Relaxed structures: Hf3Ti7Ga3Sb3

In Hf3Ti7Ga3Sb3, one Sb atom in 6 was replaced by Ge, As or In. All runs used one cell of 32 atoms, in which the atoms and the lattice relaxed.

Hf3Ti7Ga3Sb3 (P-62m), relaxed in r2SCAN (our DFT code):
{"group": "P-62m", "cell": {"a": 7.964, "c": 5.349}, "sites": [["Ga", "3g", 0, 0.615, 0.5], ["Hf", "3f", 0, 0.7657, 0], ["Sb", "3f", 0, 0.4053, 0], ["Ti", "3g", 0, 0.2575, 0.5], ["Ti", "4h", "1/3", "2/3", 0.2604]]}

Hf3Ti7Ga3Sb3 (P-62m), relaxed in PBEsol (our DFT code):
{"group": "P-62m", "cell": {"a": 7.908, "c": 5.297}, "sites": [["Ga", "3g", 0, 0.3855, 0.5], ["Hf", "3f", 0, 0.233, 0], ["Sb", "3f", 0, 0.5938, 0], ["Ti", "3g", 0, 0.7429, 0.5], ["Ti", "4h", "1/3", "2/3", 0.2607]]}

Hf3Ti7Ga3Sb3 (P-62m), relaxed in vdW-DF3-opt1 (Quantum ESPRESSO):
{"group": "P-62m", "cell": {"a": 7.916, "c": 5.306}, "sites": [["Ga", "3g", 0, 0.3839, 0.5], ["Hf", "3f", 0, 0.2322, 0], ["Sb", "3f", 0, 0.5938, 0], ["Ti", "3g", 0, 0.7424, 0.5], ["Ti", "4h", "1/3", "2/3", 0.2617]]}

Hf3Ti7Ga3Sb3 (P-62m), relaxed in HSE06 (our DFT code):
{"group": "P-62m", "cell": {"a": 7.951, "c": 5.334}, "sites": [["Ga", "3g", 0, 0.3866, 0.5], ["Hf", "3f", 0, 0.2356, 0], ["Sb", "3f", 0, 0.5951, 0], ["Ti", "3g", 0, 0.7437, 0.5], ["Ti", "4h", "1/3", "2/3", 0.2591]]}

Ge substituting for Sb in Hf3Ti7Ga3Sb3 (P-62m), 1 in 6, relaxed in r2SCAN (our DFT code):
{"group": "Amm2", "cell": {"a": 10.683, "b": 13.717, "c": 7.926}, "sites": [["Ga", "4c", 0.2509, 0, 0.3855], ["Ga", "8f", 0.2488, 0.1932, 0.8078], ["Ge", "2a", 0, 0, 0.5988], ["Hf", "2a", 0, 0, 0.2482], ["Hf", "2b", 0.5, 0, 0.2357], ["Hf", "4d", 0, 0.1145, 0.8754], ["Hf", "4e", 0.5, 0.117, 0.8843], ["Sb", "2b", 0.5, 0, 0.5962], ["Sb", "4d", 0, 0.2017, 0.1992], ["Sb", "4e", 0.5, 0.203, 0.2036], ["Ti", "4c", 0.2435, 0, 0.7382], ["Ti", "8f", 0.1278, 0.1616, 0.5015], ["Ti", "8f", 0.251, 0.1267, 0.1275], ["Ti", "8f", 0.369, 0.167, 0.5004]]}

Ge substituting for Sb in Hf3Ti7Ga3Sb3 (P-62m), 1 in 6, relaxed in PBEsol (our DFT code):
{"group": "Amm2", "cell": {"a": 10.578, "b": 13.626, "c": 7.869}, "sites": [["Ga", "4c", 0.2507, 0, 0.3862], ["Ga", "8f", 0.2488, 0.1936, 0.8075], ["Ge", "2a", 0, 0, 0.5976], ["Hf", "2a", 0, 0, 0.246], ["Hf", "2b", 0.5, 0, 0.2345], ["Hf", "4d", 0, 0.114, 0.876], ["Hf", "4e", 0.5, 0.1165, 0.885], ["Sb", "2b", 0.5, 0, 0.5954], ["Sb", "4d", 0, 0.2021, 0.1997], ["Sb", "4e", 0.5, 0.2034, 0.2041], ["Ti", "4c", 0.2436, 0, 0.7388], ["Ti", "8f", 0.1277, 0.1617, 0.5015], ["Ti", "8f", 0.251, 0.1265, 0.1273], ["Ti", "8f", 0.3688, 0.1669, 0.5004]]}

Ge substituting for Sb in Hf3Ti7Ga3Sb3 (P-62m), 1 in 6, relaxed in vdW-DF3-opt1 (Quantum ESPRESSO):
{"group": "Amm2", "cell": {"a": 10.593, "b": 13.636, "c": 7.878}, "sites": [["Ga", "4c", 0.2507, 0, 0.3847], ["Ga", "8f", 0.2488, 0.1929, 0.8083], ["Ge", "2a", 0, 0, 0.598], ["Hf", "2a", 0, 0, 0.2463], ["Hf", "2b", 0.5, 0, 0.2341], ["Hf", "4d", 0, 0.1136, 0.876], ["Hf", "4e", 0.5, 0.1161, 0.8855], ["Sb", "2b", 0.5, 0, 0.5956], ["Sb", "4d", 0, 0.202, 0.1994], ["Sb", "4e", 0.5, 0.2035, 0.2042], ["Ti", "4c", 0.2431, 0, 0.7379], ["Ti", "8f", 0.128, 0.1614, 0.5016], ["Ti", "8f", 0.251, 0.1265, 0.1273], ["Ti", "8f", 0.3683, 0.1669, 0.5004]]}

Ge substituting for Sb in Hf3Ti7Ga3Sb3 (P-62m), 1 in 6, relaxed in HSE06 (our DFT code):
{"group": "Amm2", "cell": {"a": 10.651, "b": 13.703, "c": 7.912}, "sites": [["Ga", "4c", 0.2509, 0, 0.3871], ["Ga", "8f", 0.2489, 0.1939, 0.8071], ["Ge", "2a", 0, 0, 0.5986], ["Hf", "2a", 0, 0, 0.2478], ["Hf", "2b", 0.5, 0, 0.2366], ["Hf", "4d", 0, 0.1151, 0.8751], ["Hf", "4e", 0.5, 0.1177, 0.8835], ["Sb", "2b", 0.5, 0, 0.5963], ["Sb", "4d", 0, 0.2016, 0.1992], ["Sb", "4e", 0.5, 0.2027, 0.2033], ["Ti", "4c", 0.244, 0, 0.7406], ["Ti", "8f", 0.1275, 0.162, 0.5014], ["Ti", "8f", 0.2508, 0.126, 0.1267], ["Ti", "8f", 0.3698, 0.167, 0.5005]]}

As substituting for Sb in Hf3Ti7Ga3Sb3 (P-62m), 1 in 6, relaxed in r2SCAN (our DFT code):
{"group": "Amm2", "cell": {"a": 10.668, "b": 13.704, "c": 7.927}, "sites": [["As", "2a", 0, 0, 0.6011], ["Ga", "4c", 0.2524, 0, 0.3836], ["Ga", "8f", 0.2485, 0.1933, 0.8078], ["Hf", "2a", 0, 0, 0.2494], ["Hf", "2b", 0.5, 0, 0.2352], ["Hf", "4d", 0, 0.1146, 0.8766], ["Hf", "4e", 0.5, 0.117, 0.8844], ["Sb", "2b", 0.5, 0, 0.5962], ["Sb", "4d", 0, 0.2021, 0.1998], ["Sb", "4e", 0.5, 0.2031, 0.2036], ["Ti", "4c", 0.2424, 0, 0.7358], ["Ti", "8f", 0.1273, 0.1608, 0.502], ["Ti", "8f", 0.2504, 0.1269, 0.1274], ["Ti", "8f", 0.3685, 0.1669, 0.5004]]}

As substituting for Sb in Hf3Ti7Ga3Sb3 (P-62m), 1 in 6, relaxed in PBEsol (our DFT code):
{"group": "Amm2", "cell": {"a": 10.565, "b": 13.612, "c": 7.871}, "sites": [["As", "2a", 0, 0, 0.6], ["Ga", "4c", 0.2523, 0, 0.3843], ["Ga", "8f", 0.2485, 0.1937, 0.8076], ["Hf", "2a", 0, 0, 0.2479], ["Hf", "2b", 0.5, 0, 0.2341], ["Hf", "4d", 0, 0.1139, 0.8772], ["Hf", "4e", 0.5, 0.1163, 0.8852], ["Sb", "2b", 0.5, 0, 0.5954], ["Sb", "4d", 0, 0.2025, 0.2002], ["Sb", "4e", 0.5, 0.2036, 0.2041], ["Ti", "4c", 0.2421, 0, 0.7362], ["Ti", "8f", 0.1273, 0.1608, 0.502], ["Ti", "8f", 0.2505, 0.1267, 0.1271], ["Ti", "8f", 0.3684, 0.1669, 0.5004]]}

As substituting for Sb in Hf3Ti7Ga3Sb3 (P-62m), 1 in 6, relaxed in vdW-DF3-opt1 (Quantum ESPRESSO):
{"group": "Amm2", "cell": {"a": 10.579, "b": 13.626, "c": 7.884}, "sites": [["As", "2a", 0, 0, 0.6], ["Ga", "4c", 0.252, 0, 0.3828], ["Ga", "8f", 0.2486, 0.1929, 0.8083], ["Hf", "2a", 0, 0, 0.2473], ["Hf", "2b", 0.5, 0, 0.2338], ["Hf", "4d", 0, 0.1137, 0.8776], ["Hf", "4e", 0.5, 0.1159, 0.8858], ["Sb", "2b", 0.5, 0, 0.5957], ["Sb", "4d", 0, 0.2025, 0.2001], ["Sb", "4e", 0.5, 0.2037, 0.2042], ["Ti", "4c", 0.242, 0, 0.7354], ["Ti", "8f", 0.1278, 0.1609, 0.5019], ["Ti", "8f", 0.2505, 0.1269, 0.1272], ["Ti", "8f", 0.3679, 0.1669, 0.5004]]}

As substituting for Sb in Hf3Ti7Ga3Sb3 (P-62m), 1 in 6, relaxed in HSE06 (our DFT code):
{"group": "Amm2", "cell": {"a": 10.638, "b": 13.69, "c": 7.911}, "sites": [["As", "2a", 0, 0, 0.6005], ["Ga", "4c", 0.2523, 0, 0.3854], ["Ga", "8f", 0.2486, 0.1941, 0.8072], ["Hf", "2a", 0, 0, 0.2496], ["Hf", "2b", 0.5, 0, 0.2361], ["Hf", "4d", 0, 0.1152, 0.876], ["Hf", "4e", 0.5, 0.1176, 0.8836], ["Sb", "2b", 0.5, 0, 0.5962], ["Sb", "4d", 0, 0.202, 0.1998], ["Sb", "4e", 0.5, 0.2028, 0.2034], ["Ti", "4c", 0.2428, 0, 0.7369], ["Ti", "8f", 0.127, 0.161, 0.5021], ["Ti", "8f", 0.2502, 0.1263, 0.127], ["Ti", "8f", 0.3694, 0.1669, 0.5006]]}

In substituting for Sb in Hf3Ti7Ga3Sb3 (P-62m), 1 in 6, relaxed in r2SCAN (our DFT code):
{"group": "Amm2", "cell": {"a": 10.727, "b": 13.792, "c": 7.961}, "sites": [["Ga", "4c", 0.2475, 0, 0.3877], ["Ga", "8f", 0.2504, 0.1922, 0.8073], ["Hf", "2a", 0, 0, 0.2324], ["Hf", "2b", 0.5, 0, 0.2349], ["Hf", "4d", 0, 0.1166, 0.8813], ["Hf", "4e", 0.5, 0.1175, 0.8827], ["In", "2a", 0, 0, 0.5919], ["Sb", "2b", 0.5, 0, 0.5951], ["Sb", "4d", 0, 0.202, 0.2015], ["Sb", "4e", 0.5, 0.2025, 0.2025], ["Ti", "4c", 0.2514, 0, 0.7484], ["Ti", "8f", 0.1313, 0.1678, 0.4988], ["Ti", "8f", 0.2513, 0.1279, 0.1284], ["Ti", "8f", 0.3705, 0.1666, 0.4998]]}

In substituting for Sb in Hf3Ti7Ga3Sb3 (P-62m), 1 in 6, relaxed in PBEsol (our DFT code):
{"group": "Amm2", "cell": {"a": 10.62, "b": 13.705, "c": 7.902}, "sites": [["Ga", "4c", 0.2475, 0, 0.3883], ["Ga", "8f", 0.2504, 0.1925, 0.8071], ["Hf", "2a", 0, 0, 0.2303], ["Hf", "2b", 0.5, 0, 0.2331], ["Hf", "4d", 0, 0.1161, 0.8818], ["Hf", "4e", 0.5, 0.1168, 0.8831], ["In", "2a", 0, 0, 0.5909], ["Sb", "2b", 0.5, 0, 0.5938], ["Sb", "4d", 0, 0.2024, 0.2021], ["Sb", "4e", 0.5, 0.2029, 0.2028], ["Ti", "4c", 0.2516, 0, 0.7487], ["Ti", "8f", 0.1313, 0.1678, 0.499], ["Ti", "8f", 0.2512, 0.1279, 0.1286], ["Ti", "8f", 0.3702, 0.1666, 0.4998]]}

In substituting for Sb in Hf3Ti7Ga3Sb3 (P-62m), 1 in 6, relaxed in vdW-DF3-opt1 (Quantum ESPRESSO):
{"group": "Amm2", "cell": {"a": 10.632, "b": 13.723, "c": 7.907}, "sites": [["Ga", "4c", 0.2474, 0, 0.3872], ["Ga", "8f", 0.2503, 0.1918, 0.808], ["Hf", "2a", 0, 0, 0.2297], ["Hf", "2b", 0.5, 0, 0.2322], ["Hf", "4d", 0, 0.1156, 0.8815], ["Hf", "4e", 0.5, 0.1165, 0.8834], ["In", "2a", 0, 0, 0.5906], ["Sb", "2b", 0.5, 0, 0.5937], ["Sb", "4d", 0, 0.2024, 0.2017], ["Sb", "4e", 0.5, 0.2029, 0.2028], ["Ti", "4c", 0.2513, 0, 0.7488], ["Ti", "8f", 0.1316, 0.1676, 0.499], ["Ti", "8f", 0.2513, 0.1279, 0.1289], ["Ti", "8f", 0.3697, 0.1666, 0.4998]]}

In substituting for Sb in Hf3Ti7Ga3Sb3 (P-62m), 1 in 6, relaxed in HSE06 (our DFT code):
{"group": "Amm2", "cell": {"a": 10.696, "b": 13.769, "c": 7.955}, "sites": [["Ga", "4c", 0.2479, 0, 0.3885], ["Ga", "8f", 0.2504, 0.1927, 0.8065], ["Hf", "2a", 0, 0, 0.2336], ["Hf", "2b", 0.5, 0, 0.2361], ["Hf", "4d", 0, 0.117, 0.8817], ["Hf", "4e", 0.5, 0.118, 0.8824], ["In", "2a", 0, 0, 0.5934], ["Sb", "2b", 0.5, 0, 0.5957], ["Sb", "4d", 0, 0.202, 0.2013], ["Sb", "4e", 0.5, 0.2023, 0.2023], ["Ti", "4c", 0.2514, 0, 0.7513], ["Ti", "8f", 0.1306, 0.1678, 0.4982], ["Ti", "8f", 0.2512, 0.1268, 0.1272], ["Ti", "8f", 0.3711, 0.1667, 0.4996]]}
